Relaxed surfaces of Ba4IrO6 (R-3c)

Miller indices refer to the conventional cell with roughly a = 10.3 Å, c = 12.7 Å. A slab's termination, or an adsorbate's site, needn't be the most stable one. Unless it was free, the lattice is the bulk crystal's, which may come from another functional.

A (11-20) slab with CO added as an adsorbate (Ba16CIr4O25), relaxed in HSE06+D4 with the first 22 atoms held:
46
Lattice="7.306 0 0 0.0117 10.3044 0 0 0 24.6128" pbc="T T F"
Ba 6.221 5.839 6.848
Ba 4.756 9.619 6.847
O 6.798 1.025 6.883
O 4.166 4.126 6.884
Ba 1.829 2.576 7.202
O 4.175 6.963 7.611
O 6.801 8.493 7.61
O 2.167 0.037 7.853
O 1.491 5.117 7.853
Ba 1.835 7.729 8.172
Ba 5.482 2.576 8.46
Ir 3.579 5.157 8.496
Ir 0.091 10.299 8.495
O 5.367 0.052 9.187
O 5.598 5.099 9.187
O 0.491 1.744 9.469
O 3.168 3.408 9.469
Ba 5.489 7.728 10.017
O 3.011 6.259 10.134
O 0.659 9.197 10.134
Ba 2.821 0.642 10.383
Ba 0.837 4.51 10.383
Ba 6.473 0.682 11.653
Ba 4.442 4.483 11.659
O 6.717 6.266 11.874
O 4.4 9.25 12.021
Ba 1.829 7.776 12.075
O 6.779 3.457 12.552
O 1.705 0.013 12.81
O 4.143 1.738 12.761
O 1.92 5.017 12.88
Ir 7.239 5.163 13.499
Ba 1.696 2.439 13.644
Ir 3.754 10.268 13.692
Ba 5.493 7.625 13.823
O 5.131 5.195 14.113
O 6.504 0.642 14.328
O 0.532 6.945 14.378
O 3.165 8.434 14.412
C 5.471 10.257 14.735
Ba 5.414 2.908 14.929
O 0.446 4.161 15.136
O 2.985 0.95 15.23
Ba 2.503 5.819 15.175
Ba 1.199 9.502 15.409
O 5.615 9.608 15.802
